Relaxed surfaces of ZnGa11Al6Ni18 (Pm)

Miller indices refer to the conventional cell with roughly a = 8.1 Å, b = 8.7 Å, c = 6.4 Å, beta = 108.4°. A slab's termination, or an adsorbate's site, needn't be the most stable one. Unless it was free, the lattice is the bulk crystal's, which may come from another functional.

A (23-2) slab with Cl added as an adsorbate (24 Al, 1 Cl, 44 Ga, 72 Ni and 4 Zn atoms), relaxed in r2SCAN with the first 72 atoms held:
145
Lattice="8.6051 0 0 -0.0002 24.3755 0 0 0 20.1512" pbc="T T F"
Ga 0.016 2.033 5.592
Ga 5.72 1.995 5.638
Ga 5.74 6.095 5.596
Ga 2.909 10.139 5.596
Ga 8.577 10.161 5.635
Ga 2.856 14.227 5.586
Ga 8.578 18.267 5.64
Ga 8.602 22.341 5.599
Ga 5.761 22.353 5.64
Al 2.872 2.016 5.738
Al 0.004 6.086 5.706
Al 2.868 6.066 5.714
Zn 5.73 10.171 5.664
Al 0.014 14.22 5.731
Al 5.733 14.224 5.72
Ga 2.898 18.324 5.65
Al 5.736 18.273 5.728
Ga 2.848 22.346 5.704
Ni 7.181 0.002 5.886
Ni 1.431 4.049 5.9
Ni 4.327 4.047 5.9
Ni 7.152 4.037 5.914
Ni 1.427 8.141 5.911
Ni 4.28 8.1 5.893
Ni 7.205 8.113 5.909
Ni 1.446 12.162 5.892
Ni 4.23 12.213 5.917
Ni 7.226 12.202 5.893
Ni 7.18 16.248 5.896
Ni 1.444 16.272 5.885
Ni 4.281 16.254 5.897
Ni 1.404 20.309 5.869
Ni 4.326 20.343 5.876
Ni 7.18 20.316 5.919
Ni 4.315 24.349 5.896
Ni 1.411 24.366 5.898
Al 2.871 0.006 7.821
Al 5.739 -0.002 7.833
Ga 8.6 0.003 7.824
Ni 1.431 2.037 7.808
Ni 4.29 2.015 7.83
Ni 7.191 2.039 7.806
Ga 5.713 4.038 7.839
Ga 0.021 4.105 7.823
Al 2.871 4.054 7.818
Ni 1.469 6.098 7.791
Ni 4.308 6.09 7.832
Ni 7.128 6.085 7.789
Ga 2.885 8.123 7.816
Ga 5.73 8.148 7.79
Ga 8.594 8.09 7.849
Ni 1.423 10.133 7.817
Ni 7.188 10.149 7.847
Ni 4.296 10.17 7.841
Al 0.003 12.184 7.822
Ga 2.845 12.162 7.838
Ga 5.757 12.179 7.771
Ni 1.433 14.206 7.826
Ni 4.3 14.201 7.832
Ni 7.177 14.221 7.812
Al 0.002 16.231 7.816
Ga 2.863 16.24 7.81
Al 5.74 16.242 7.807
Ni 4.32 18.248 7.821
Ni 1.427 18.255 7.8
Ni 7.16 18.278 7.837
Ga 0.03 20.302 7.824
Zn 2.867 20.318 7.808
Ga 5.707 20.302 7.825
Ni 7.177 22.326 7.818
Ni 1.391 22.369 7.823
Ni 4.337 22.367 7.809
Ni 1.44 0.007 9.828
Ni 4.291 0.006 9.813
Ni 7.179 0.005 9.815
Al 2.869 2.038 9.846
Ni 1.439 4.044 9.81
Ni 7.172 4.037 9.797
Ni 4.297 4.062 9.822
Zn 8.593 6.098 9.828
Ni 1.458 8.131 9.797
Ni 4.319 8.107 9.804
Ni 7.132 8.136 9.815
Ga 5.736 10.152 9.848
Ni 1.422 12.162 9.829
Ni 4.318 12.174 9.797
Ni 7.168 12.176 9.799
Al 0.006 14.208 9.835
Ga 5.752 14.222 9.843
Ni 1.445 16.232 9.802
Ni 4.277 16.248 9.821
Ni 7.184 16.251 9.814
Ga 0.023 18.264 9.841
Ga 2.853 18.304 9.813
Ni 1.423 20.332 9.802
Ga 2.878 22.334 9.776
Ga 8.593 22.341 9.842
Al 5.739 22.367 9.843
Ga 0.007 2.031 9.855
Al 5.732 2.022 9.857
Ga 2.849 6.078 9.852
Ga 5.77 6.078 9.856
Al 0.003 10.146 9.854
Al 2.868 10.14 9.868
Ga 2.846 14.197 9.853
Ga 5.73 18.263 9.894
Ni 4.333 20.305 9.895
Ni 7.146 20.297 9.876
Ni 4.272 14.147 11.74
Ni 1.457 22.419 11.73
Ni 4.247 22.389 11.733
Ni 1.428 2.053 11.784
Ni 4.296 2.065 11.779
Ni 7.186 2.052 11.771
Ni 1.434 6.081 11.77
Ni 4.315 6.058 11.757
Ni 7.158 6.093 11.793
Ni 1.424 10.118 11.765
Ni 4.336 10.132 11.769
Ni 7.15 10.113 11.772
Ni 1.428 14.189 11.769
Ni 7.208 14.161 11.752
Ni 4.165 18.249 11.764
Ni 7.289 18.249 11.773
Ni 1.454 18.26 11.765
Ni 7.204 22.391 11.754
Al 5.734 0.02 11.91
Al 2.883 8.112 11.917
Al 2.865 12.129 11.936
Al 8.603 12.144 11.918
Zn 5.728 16.152 11.901
Al 0.055 20.347 11.907
Al 5.74 20.462 11.938
Ga 2.883 0.062 12.027
Ga 5.756 4.045 12.013
Ga 2.855 4.063 12.018
Ga 8.599 4.09 12.008
Ga 0.012 8.103 11.968
Ga 0.01 16.195 12.016
Ga 2.812 20.355 12.007
Ga 8.592 0.036 12.087
Ga 5.709 8.09 12.07
Ga 5.743 12.17 12.078
Ga 2.87 16.19 12.056
Cl 5.737 18.866 13.595

A (23-2) slab with Cl added as an adsorbate (24 Al, 1 Cl, 44 Ga, 72 Ni and 4 Zn atoms), relaxed in r2SCAN with the first 72 atoms held:
145
Lattice="8.6051 0 0 -0.0002 24.3755 0 0 0 20.1512" pbc="T T F"
Ga 2.885 0.024 5.621
Ga 2.854 4.044 5.618
Ga 5.755 4.029 5.632
Ga 8.6 4.075 5.643
Ga 5.709 8.097 5.578
Ga 5.742 12.188 5.57
Ga 2.909 16.225 5.577
Ga 8.582 16.225 5.609
Ga 2.852 20.319 5.579
Ga 8.59 24.369 5.572
Al 5.733 -0.001 5.721
Ga 0.013 8.109 5.676
Al 2.881 8.12 5.709
Al 2.868 12.154 5.7
Al 8.6 12.17 5.714
Zn 5.724 16.258 5.659
Al 0.006 20.31 5.684
Al 5.744 20.311 5.7
Ni 1.425 2.024 5.875
Ni 4.294 2.042 5.875
Ni 7.19 2.029 5.88
Ni 1.44 6.077 5.863
Ni 4.311 6.055 5.887
Ni 7.155 6.089 5.857
Ni 1.426 10.137 5.879
Ni 4.33 10.145 5.874
Ni 7.154 10.129 5.873
Ni 1.425 14.221 5.863
Ni 4.291 14.185 5.9
Ni 7.192 14.198 5.884
Ni 1.455 18.248 5.878
Ni 4.229 18.299 5.893
Ni 7.221 18.281 5.895
Ni 4.276 22.345 5.891
Ni 7.168 22.345 5.87
Ni 1.463 22.364 5.899
Ni 4.309 -0.001 7.808
Al 2.871 2.021 7.812
Al 5.739 2.009 7.804
Ga 8.6 2.018 7.81
Ni 1.451 4.026 7.799
Ni 7.164 4.033 7.82
Ni 4.292 4.057 7.783
Zn -0.001 6.096 7.811
Ga 2.839 6.08 7.795
Ga 5.767 6.08 7.796
Ni 1.469 8.145 7.811
Ni 4.308 8.105 7.802
Ni 7.128 8.148 7.797
Al 0.003 10.16 7.798
Al 2.871 10.152 7.787
Ga 5.731 10.157 7.796
Ni 1.422 12.169 7.79
Ni 4.322 12.193 7.814
Ni 7.167 12.191 7.812
Al 0.003 14.208 7.802
Ga 2.845 14.192 7.781
Ga 5.757 14.259 7.797
Ni 1.44 16.244 7.788
Ni 4.26 16.238 7.831
Ni 7.205 16.252 7.829
Ga 5.726 18.244 7.771
Ga 0.016 18.277 7.804
Ga 2.862 18.302 7.829
Ni 1.427 20.324 7.779
Ni 4.32 20.303 7.773
Ni 7.16 20.287 7.803
Ga 2.889 22.333 7.849
Al 5.739 22.337 7.798
Ga 8.582 22.316 7.782
Ni 1.432 24.355 7.788
Ni 7.17 24.36 7.794
Al 2.869 0.01 9.844
Al 5.746 -0.002 9.837
Ga 8.6 0.003 9.848
Ni 7.178 2.036 9.781
Ga 5.722 4.045 9.786
Ga 0.004 4.102 9.798
Al 2.876 4.07 9.824
Ni 1.457 6.098 9.822
Ni 4.308 6.09 9.78
Ni 7.135 6.101 9.828
Ga 2.878 8.139 9.822
Ga 8.599 8.115 9.789
Ni 1.429 10.152 9.796
Ni 4.299 10.174 9.789
Ni 7.178 10.162 9.78
Al 0.01 12.188 9.821
Ga 2.841 12.167 9.8
Ni 1.441 14.215 9.794
Ni 4.286 14.217 9.777
Ni 7.186 14.228 9.795
Al 0.005 16.242 9.836
Ga 2.856 16.25 9.834
Al 5.742 16.242 9.846
Ni 1.42 18.264 9.818
Ni 4.327 18.258 9.784
Ni 7.16 18.279 9.772
Ga 0.028 20.306 9.823
Zn 2.865 20.308 9.821
Ga 5.715 20.32 9.816
Ni 7.18 22.336 9.784
Ni 1.389 22.378 9.794
Ni 4.338 22.377 9.821
Ni 1.448 2.03 9.855
Ni 4.284 2.009 9.851
Ga 5.73 8.142 9.861
Ga 5.75 12.194 9.882
Ni 1.396 4.09 11.716
Ni 4.361 4.093 11.726
Ni 7.147 4.102 11.715
Ni 4.265 8.123 11.746
Ni 7.211 8.145 11.729
Ni 1.431 8.167 11.726
Ni 4.219 12.225 11.725
Ni 7.23 12.211 11.744
Ni 4.278 16.248 11.743
Ni 7.178 16.236 11.746
Ni 7.178 20.296 11.726
Ni 7.185 0.009 11.776
Ni 1.451 12.172 11.752
Ni 1.448 16.272 11.761
Ni 1.381 20.262 11.775
Ni 4.353 20.308 11.758
Ga 2.842 22.225 11.83
Ni 1.381 24.314 11.787
Ni 4.347 24.298 11.777
Al 2.874 2.161 11.915
Al 0.003 6.129 11.929
Al 2.863 6.088 11.912
Al 0.016 14.222 11.9
Al 5.731 14.223 11.91
Al 5.742 18.254 11.907
Ga 5.767 2.032 11.955
Ga 8.569 2.076 11.994
Zn 5.726 10.187 11.97
Ga 8.581 10.18 12
Ga 8.566 18.244 12.009
Ga 2.904 18.31 11.986
Ga 5.787 22.331 12.014
Ga 5.742 6.145 12.051
Ga 2.907 10.156 12.053
Ga 2.853 14.231 12.063
Ga 8.582 22.311 12.061
Cl 2.852 0.677 13.649

A (23-2) slab with Cl added as an adsorbate (24 Al, 1 Cl, 44 Ga, 72 Ni and 4 Zn atoms), relaxed in r2SCAN with the first 72 atoms held:
145
Lattice="8.6051 0 0 -0.0002 24.3755 0 0 0 20.1512" pbc="T T F"
Ga 2.885 0.024 5.621
Ga 2.854 4.044 5.618
Ga 5.755 4.029 5.632
Ga 8.6 4.075 5.643
Ga 5.709 8.097 5.578
Ga 5.742 12.188 5.57
Ga 2.909 16.225 5.577
Ga 8.582 16.225 5.609
Ga 2.852 20.319 5.579
Ga 8.59 24.369 5.572
Al 5.733 -0.001 5.721
Ga 0.013 8.109 5.676
Al 2.881 8.12 5.709
Al 2.868 12.154 5.7
Al 8.6 12.17 5.714
Zn 5.724 16.258 5.659
Al 0.006 20.31 5.684
Al 5.744 20.311 5.7
Ni 1.425 2.024 5.875
Ni 4.294 2.042 5.875
Ni 7.19 2.029 5.88
Ni 1.44 6.077 5.863
Ni 4.311 6.055 5.887
Ni 7.155 6.089 5.857
Ni 1.426 10.137 5.879
Ni 4.33 10.145 5.874
Ni 7.154 10.129 5.873
Ni 1.425 14.221 5.863
Ni 4.291 14.185 5.9
Ni 7.192 14.198 5.884
Ni 1.455 18.248 5.878
Ni 4.229 18.299 5.893
Ni 7.221 18.281 5.895
Ni 4.276 22.345 5.891
Ni 7.168 22.345 5.87
Ni 1.463 22.364 5.899
Ni 4.309 -0.001 7.808
Al 2.871 2.021 7.812
Al 5.739 2.009 7.804
Ga 8.6 2.018 7.81
Ni 1.451 4.026 7.799
Ni 7.164 4.033 7.82
Ni 4.292 4.057 7.783
Zn -0.001 6.096 7.811
Ga 2.839 6.08 7.795
Ga 5.767 6.08 7.796
Ni 1.469 8.145 7.811
Ni 4.308 8.105 7.802
Ni 7.128 8.148 7.797
Al 0.003 10.16 7.798
Al 2.871 10.152 7.787
Ga 5.731 10.157 7.796
Ni 1.422 12.169 7.79
Ni 4.322 12.193 7.814
Ni 7.167 12.191 7.812
Al 0.003 14.208 7.802
Ga 2.845 14.192 7.781
Ga 5.757 14.259 7.797
Ni 1.44 16.244 7.788
Ni 4.26 16.238 7.831
Ni 7.205 16.252 7.829
Ga 5.726 18.244 7.771
Ga 0.016 18.277 7.804
Ga 2.862 18.302 7.829
Ni 1.427 20.324 7.779
Ni 4.32 20.303 7.773
Ni 7.16 20.287 7.803
Ga 2.889 22.333 7.849
Al 5.739 22.337 7.798
Ga 8.582 22.316 7.782
Ni 1.432 24.355 7.788
Ni 7.17 24.36 7.794
Ni 4.301 6.094 9.742
Al 2.873 0.007 9.834
Ni 1.432 2.042 9.806
Ni 4.305 2.017 9.788
Ni 7.172 2.041 9.829
Ga 5.716 4.049 9.811
Ga 0.018 4.104 9.837
Al 2.87 4.053 9.848
Ga 2.886 8.145 9.804
Ga 5.725 8.139 9.836
Ga 8.596 8.137 9.776
Ni 1.435 10.16 9.793
Ni 4.302 10.188 9.793
Ni 7.169 10.169 9.781
Al 0.009 12.195 9.821
Ga 2.841 12.18 9.801
Ni 1.437 14.228 9.793
Ni 4.288 14.23 9.773
Ni 7.189 14.242 9.798
Al 0.006 16.254 9.836
Ga 2.855 16.256 9.837
Al 5.743 16.253 9.847
Ni 1.425 18.271 9.818
Ni 4.322 18.263 9.781
Ni 7.161 18.287 9.769
Ga 0.033 20.306 9.83
Zn 2.866 20.32 9.826
Ga 5.708 20.319 9.822
Ni 7.174 22.334 9.789
Ni 1.403 22.364 9.78
Ni 4.33 22.366 9.808
Al 5.74 24.372 9.821
Ga 8.598 24.365 9.823
Ni 1.437 6.102 9.883
Ni 7.163 6.082 9.89
Ga 5.752 12.209 9.885
Ni 7.106 3.99 11.748
Ni 4.332 4.062 11.748
Ni 1.455 8.205 11.704
Ni 4.274 8.173 11.729
Ni 7.179 8.183 11.708
Ni 7.236 12.237 11.747
Ni 4.217 12.258 11.726
Ni 4.28 16.269 11.744
Ni 7.181 16.265 11.75
Ni 7.18 20.316 11.725
Ni 1.437 24.323 11.746
Ni 1.465 4.021 11.784
Ni 1.448 12.197 11.752
Ni 1.444 16.294 11.763
Ni 1.41 20.304 11.776
Ni 4.321 20.336 11.758
Ni 4.317 24.336 11.755
Ni 7.157 24.337 11.765
Ga 0.019 1.921 11.934
Al 2.888 2.006 11.893
Al 2.921 6.116 11.867
Al 0.004 6.256 11.943
Al 0.016 14.247 11.903
Al 5.734 14.247 11.912
Al 5.736 18.283 11.9
Ga 2.858 22.323 11.941
Ga 5.701 1.977 12.026
Ga 5.695 6.149 11.99
Zn 5.724 10.23 11.975
Ga 8.58 10.2 11.999
Ga 2.901 18.328 11.99
Ga 8.577 18.276 12.006
Ga 0 22.325 12.041
Ga 5.75 22.331 12.008
Ga 2.909 10.194 12.053
Ga 2.852 14.257 12.063
Cl 0.037 4.782 13.665

A (40-1) slab (24 Al, 44 Ga, 72 Ni and 4 Zn atoms), relaxed in r2SCAN with the first 72 atoms held:
144
Lattice="8.6126 0 0 0 24.3651 0 0 0 20.1517" pbc="T T F"
Ga 0 2.047 5.642
Ga 2.834 6.114 5.588
Ga 5.779 6.114 5.588
Ga 0 10.151 5.598
Ga 2.88 10.185 5.644
Ga 5.732 10.185 5.644
Ga 0 14.2 5.596
Ga 0 18.261 5.582
Ga 0 22.345 5.638
Al 2.884 2.037 5.69
Al 5.729 2.037 5.69
Zn 0 6.123 5.657
Ga 2.856 14.213 5.68
Ga 5.757 14.213 5.68
Al 2.875 18.264 5.72
Al 5.738 18.264 5.72
Al 2.867 22.319 5.701
Al 5.745 22.319 5.701
Ni 1.421 0.008 5.863
Ni 4.306 -0.001 5.902
Ni 7.191 0.008 5.863
Ni 1.47 4.061 5.9
Ni 4.306 4.101 5.881
Ni 7.143 4.061 5.9
Ni 4.306 8.132 5.906
Ni 1.485 8.174 5.908
Ni 7.128 8.174 5.908
Ni 1.432 12.183 5.88
Ni 4.306 12.201 5.877
Ni 7.181 12.183 5.88
Ni 1.411 16.223 5.898
Ni 4.306 16.215 5.891
Ni 7.201 16.223 5.898
Ni 1.407 20.297 5.909
Ni 4.306 20.298 5.89
Ni 7.206 20.297 5.909
Zn 0 0.011 7.804
Ga 2.835 0.007 7.777
Ga 5.778 0.007 7.777
Ni 4.306 2.019 7.828
Ni 1.46 2.074 7.831
Ni 7.153 2.074 7.831
Ga 0 4.094 7.79
Ga 2.881 4.066 7.816
Ga 5.732 4.066 7.816
Ni 1.464 6.094 7.82
Ni 4.306 6.09 7.787
Ni 7.149 6.094 7.82
Ga 0 8.095 7.798
Ga 2.87 8.118 7.85
Ga 5.743 8.118 7.85
Ni 1.426 10.142 7.815
Ni 4.306 10.145 7.821
Ni 7.187 10.142 7.815
Ga 0 12.174 7.799
Al 2.883 12.175 7.817
Al 5.73 12.175 7.817
Ni 1.421 14.212 7.829
Ni 4.306 14.211 7.833
Ni 7.192 14.212 7.829
Al 2.874 16.24 7.813
Al 5.738 16.24 7.813
Ga 0 16.258 7.841
Ni 1.449 18.268 7.77
Ni 4.306 18.276 7.802
Ni 7.164 18.268 7.77
Al 2.881 20.306 7.807
Al 5.732 20.306 7.807
Ni 1.454 22.307 7.817
Ni 4.306 22.348 7.805
Ni 7.159 22.307 7.817
Ga 0 20.282 7.851
Ga 0 1.978 9.81
Ni 1.418 4.044 9.803
Ni 4.306 4.046 9.812
Ni 7.195 4.044 9.803
Ga 0 6.077 9.825
Ni 1.423 8.108 9.81
Ni 4.306 8.11 9.822
Ni 7.189 8.108 9.81
Al 2.876 10.154 9.834
Al 5.736 10.154 9.834
Ni 1.437 12.187 9.782
Ni 4.306 12.185 9.805
Ni 7.175 12.187 9.782
Al 2.887 14.218 9.825
Al 5.726 14.218 9.825
Ni 1.458 16.232 9.803
Ni 7.154 16.232 9.803
Ni 4.306 16.262 9.795
Zn 0 18.273 9.829
Ga 2.837 18.279 9.81
Ga 5.776 18.279 9.81
Ni 1.447 20.321 9.81
Ni 4.306 20.283 9.804
Ni 7.165 20.321 9.81
Ga 2.879 22.313 9.845
Ga 5.734 22.313 9.845
Ga 0 22.355 9.825
Ni 1.465 24.342 9.816
Ni 4.306 24.346 9.773
Ni 7.148 24.342 9.816
Ga 2.864 2.015 9.87
Ga 5.749 2.015 9.87
Al 2.876 6.074 9.854
Al 5.736 6.074 9.854
Ga 0 10.153 9.858
Ga 0 14.217 9.885
Ni 1.406 6.084 11.749
Ni 7.207 6.084 11.749
Ni 1.459 10.138 11.744
Ni 7.154 10.138 11.744
Ni 4.306 18.267 11.727
Ni 1.392 2.005 11.752
Ni 4.306 2.016 11.754
Ni 7.221 2.005 11.752
Ni 4.306 6.08 11.755
Ni 4.306 10.175 11.751
Ni 4.306 14.193 11.769
Ni 1.492 14.25 11.753
Ni 7.121 14.25 11.753
Ni 1.46 18.255 11.77
Ni 7.152 18.255 11.77
Ni 1.424 22.295 11.754
Ni 4.306 22.29 11.767
Ni 7.188 22.295 11.754
Al 2.862 4.058 11.923
Al 5.751 4.058 11.923
Al 2.873 8.113 11.904
Al 5.74 8.113 11.904
Al 2.88 24.341 11.935
Al 5.733 24.341 11.935
Zn 0 12.204 11.97
Ga 2.829 12.182 11.974
Ga 5.783 12.182 11.974
Ga 2.889 16.235 12
Ga 5.724 16.235 12
Ga 0 16.252 11.986
Ga 0 20.252 11.977
Ga 2.866 20.281 12.041
Ga 5.747 20.281 12.041
Ga 0 24.322 12.045
Ga 0 4.047 12.052
Ga 0 8.135 12.061

A (40-1) slab with H added as an adsorbate (24 Al, 44 Ga, 1 H, 72 Ni and 4 Zn atoms), relaxed in r2SCAN with the first 72 atoms held:
145
Lattice="8.6126 0 0 0 24.3651 0 0 0 20.1517" pbc="T T F"
Ga 0 4.056 5.578
Ga 0 8.136 5.57
Ga 2.887 16.234 5.633
Ga 5.726 16.234 5.633
Ga 2.867 20.289 5.592
Ga 5.746 20.289 5.592
Ga 0 24.334 5.591
Al 2.864 4.067 5.7
Al 5.749 4.067 5.7
Al 2.875 8.113 5.716
Al 5.738 8.113 5.716
Zn 0 12.197 5.663
Ga 2.831 12.182 5.657
Ga 5.782 12.182 5.657
Ga 0 16.254 5.65
Ga 0 20.259 5.655
Al 2.879 24.35 5.689
Al 5.734 24.35 5.689
Ni 1.399 2.016 5.883
Ni 4.306 2.023 5.876
Ni 7.214 2.016 5.883
Ni 1.41 6.089 5.897
Ni 4.306 6.085 5.89
Ni 7.203 6.089 5.897
Ni 1.463 10.137 5.89
Ni 7.149 10.137 5.89
Ni 4.306 10.175 5.885
Ni 1.483 14.244 5.886
Ni 4.306 14.194 5.87
Ni 7.13 14.244 5.886
Ni 1.462 18.259 5.877
Ni 4.306 18.268 5.921
Ni 7.151 18.259 5.877
Ni 1.422 22.307 5.892
Ni 4.306 22.298 5.876
Ni 7.191 22.307 5.892
Ni 1.464 -0.001 7.802
Ni 7.149 -0.001 7.802
Ga 0 1.999 7.824
Ga 2.87 2.023 7.772
Ga 5.743 2.023 7.772
Ni 1.426 4.046 7.806
Ni 4.306 4.05 7.8
Ni 7.187 4.046 7.806
Ga 0 6.078 7.822
Al 2.883 6.08 7.804
Al 5.73 6.08 7.804
Ni 1.421 8.117 7.792
Ni 4.306 8.115 7.788
Ni 7.192 8.117 7.792
Al 2.874 10.145 7.809
Al 5.738 10.145 7.809
Ga 0 10.163 7.781
Ni 4.306 12.181 7.819
Ga 0 14.186 7.77
Al 2.881 14.211 7.814
Al 5.732 14.211 7.814
Ni 1.454 16.211 7.805
Ni 7.159 16.211 7.805
Ni 4.306 16.253 7.816
Zn 0 18.28 7.818
Ga 2.835 18.277 7.844
Ga 5.778 18.277 7.844
Ni 1.46 20.343 7.791
Ni 4.306 20.288 7.793
Ni 7.153 20.343 7.791
Ga 2.881 22.336 7.806
Ga 5.732 22.336 7.806
Ga 0 22.363 7.832
Ni 4.306 24.36 7.835
Ni 1.449 12.172 7.851
Ni 7.164 12.172 7.851
Zn 8.61 0.013 9.814
Ni 4.311 2.027 9.787
Ni 1.455 2.065 9.799
Ni 7.154 2.067 9.796
Ga 2.881 4.078 9.825
Ga 5.732 4.081 9.825
Ni 1.448 6.101 9.798
Ni 4.306 6.101 9.813
Ni 7.165 6.102 9.796
Ga 2.873 8.122 9.797
Ga 5.74 8.123 9.797
Ni 4.306 10.148 9.792
Ni 1.434 10.151 9.783
Ni 7.18 10.151 9.781
Al 2.88 12.178 9.844
Al 5.733 12.176 9.844
Ni 1.412 14.205 9.778
Ni 4.31 14.204 9.794
Ni 7.197 14.201 9.776
Al 2.874 16.214 9.836
Al 5.742 16.229 9.837
Ga 8.609 16.26 9.796
Ni 4.296 18.276 9.816
Ni 7.168 18.273 9.836
Ga 0.012 20.279 9.815
Al 2.877 20.305 9.802
Ni 1.444 22.303 9.827
Ni 4.299 22.331 9.825
Ni 7.172 22.305 9.811
Ga 2.83 0.015 9.86
Ga 5.787 0.001 9.859
Ga 0 4.081 9.875
Ga 0 8.115 9.874
Ga 0.001 12.165 9.861
Ni 1.453 18.27 9.852
Al 5.728 20.304 9.873
Ni 4.323 0.019 11.727
Ni 1.485 4.068 11.745
Ni 7.129 4.071 11.744
Ni 4.306 8.134 11.737
Ni 1.499 8.179 11.74
Ni 7.114 8.179 11.739
Ni 1.392 16.204 11.742
Ni 7.209 16.212 11.741
Ni 7.225 20.294 11.748
Ni 1.398 0.033 11.771
Ni 7.199 0.016 11.772
Ni 4.306 4.11 11.757
Ni 1.429 12.173 11.775
Ni 4.305 12.198 11.775
Ni 7.186 12.171 11.774
Ni 4.319 16.194 11.753
Ni 1.493 20.303 11.779
Ni 4.211 20.305 11.788
Al 2.888 2.044 11.942
Al 5.732 2.048 11.944
Al 2.876 18.184 11.886
Al 5.742 18.26 11.896
Al 5.747 22.319 11.925
Al 2.865 22.403 11.906
Ga 8.606 2.064 12.001
Zn 0.001 6.127 11.968
Ga 2.838 6.119 12.048
Ga 5.775 6.119 12.049
Ga 0 10.143 12.047
Ga 2.883 10.183 11.997
Ga 5.731 10.183 11.997
Ga 2.85 14.202 11.959
Ga 5.768 14.2 11.959
Ga 8.608 18.255 12.047
Ga 0 22.35 12.003
Ga 8.609 14.186 12.056
H 2.843 20.015 12.731

A (40-1) slab with H added as an adsorbate (24 Al, 44 Ga, 1 H, 72 Ni and 4 Zn atoms), relaxed in r2SCAN with the first 72 atoms held:
145
Lattice="8.6126 0 0 0 24.3651 0 0 0 20.1517" pbc="T T F"
Ga 0 2.047 5.642
Ga 2.834 6.114 5.588
Ga 5.779 6.114 5.588
Ga 0 10.151 5.598
Ga 2.88 10.185 5.644
Ga 5.732 10.185 5.644
Ga 0 14.2 5.596
Ga 0 18.261 5.582
Ga 0 22.345 5.638
Al 2.884 2.037 5.69
Al 5.729 2.037 5.69
Zn 0 6.123 5.657
Ga 2.856 14.213 5.68
Ga 5.757 14.213 5.68
Al 2.875 18.264 5.72
Al 5.738 18.264 5.72
Al 2.867 22.319 5.701
Al 5.745 22.319 5.701
Ni 1.421 0.008 5.863
Ni 4.306 -0.001 5.902
Ni 7.191 0.008 5.863
Ni 1.47 4.061 5.9
Ni 4.306 4.101 5.881
Ni 7.143 4.061 5.9
Ni 4.306 8.132 5.906
Ni 1.485 8.174 5.908
Ni 7.128 8.174 5.908
Ni 1.432 12.183 5.88
Ni 4.306 12.201 5.877
Ni 7.181 12.183 5.88
Ni 1.411 16.223 5.898
Ni 4.306 16.215 5.891
Ni 7.201 16.223 5.898
Ni 1.407 20.297 5.909
Ni 4.306 20.298 5.89
Ni 7.206 20.297 5.909
Zn 0 0.011 7.804
Ga 2.835 0.007 7.777
Ga 5.778 0.007 7.777
Ni 4.306 2.019 7.828
Ni 1.46 2.074 7.831
Ni 7.153 2.074 7.831
Ga 0 4.094 7.79
Ga 2.881 4.066 7.816
Ga 5.732 4.066 7.816
Ni 1.464 6.094 7.82
Ni 4.306 6.09 7.787
Ni 7.149 6.094 7.82
Ga 0 8.095 7.798
Ga 2.87 8.118 7.85
Ga 5.743 8.118 7.85
Ni 1.426 10.142 7.815
Ni 4.306 10.145 7.821
Ni 7.187 10.142 7.815
Ga 0 12.174 7.799
Al 2.883 12.175 7.817
Al 5.73 12.175 7.817
Ni 1.421 14.212 7.829
Ni 4.306 14.211 7.833
Ni 7.192 14.212 7.829
Al 2.874 16.24 7.813
Al 5.738 16.24 7.813
Ga 0 16.258 7.841
Ni 1.449 18.268 7.77
Ni 4.306 18.276 7.802
Ni 7.164 18.268 7.77
Al 2.881 20.306 7.807
Al 5.732 20.306 7.807
Ni 1.454 22.307 7.817
Ni 4.306 22.348 7.805
Ni 7.159 22.307 7.817
Ga 0 20.282 7.851
Ga 8.61 1.979 9.811
Ni 7.196 4.049 9.806
Ni 1.424 4.05 9.822
Ni 4.299 4.056 9.831
Al 2.877 6.072 9.811
Ni 1.435 8.099 9.828
Ni 4.296 8.097 9.835
Ni 7.19 8.098 9.81
Al 5.738 10.149 9.832
Al 2.877 10.163 9.831
Ni 1.435 12.184 9.785
Ni 4.309 12.181 9.81
Ni 7.174 12.187 9.783
Al 2.888 14.215 9.828
Al 5.725 14.217 9.828
Ni 1.458 16.23 9.807
Ni 7.155 16.23 9.804
Ni 4.306 16.261 9.797
Zn 0 18.271 9.83
Ga 2.837 18.277 9.811
Ga 5.775 18.277 9.812
Ni 1.448 20.318 9.813
Ni 4.306 20.281 9.806
Ni 7.166 20.317 9.811
Ga 2.878 22.311 9.846
Ga 5.735 22.308 9.847
Ga 0 22.351 9.828
Ni 1.462 24.339 9.819
Ni 4.311 24.345 9.778
Ni 7.147 24.338 9.816
Ga 2.864 2.003 9.868
Ga 5.753 2.019 9.866
Ga 0.012 6.077 9.852
Al 5.734 6.073 9.882
Ga 8.609 10.148 9.855
Ga 0 14.216 9.888
Ni 7.153 10.141 11.744
Ni 1.448 10.153 11.744
Ni 4.305 18.265 11.727
Ni 1.381 1.981 11.755
Ni 4.324 1.992 11.756
Ni 7.218 1.998 11.755
Ni 1.496 6.07 11.795
Ni 4.212 6.068 11.789
Ni 7.225 6.084 11.768
Ni 4.317 10.188 11.754
Ni 4.306 14.196 11.774
Ni 1.492 14.255 11.757
Ni 7.12 14.256 11.756
Ni 1.46 18.251 11.771
Ni 7.154 18.252 11.77
Ni 1.427 22.285 11.757
Ni 4.305 22.279 11.77
Ni 7.188 22.282 11.756
Al 2.862 3.974 11.907
Al 5.752 4.06 11.928
Al 5.743 8.11 11.9
Al 2.876 8.185 11.888
Al 2.881 24.33 11.941
Al 5.74 24.325 11.942
Ga 2.829 12.189 11.979
Ga 5.788 12.189 11.978
Zn 8.608 12.211 11.974
Ga 2.89 16.236 12.008
Ga 5.723 16.237 12.008
Ga -0.001 16.252 11.993
Ga 0.001 20.245 11.984
Ga 5.747 20.274 12.05
Ga 0.001 4.04 12.059
Ga 8.611 8.139 12.061
Ga 2.865 20.274 12.05
Ga 8.607 24.307 12.052
H 2.85 6.356 12.737
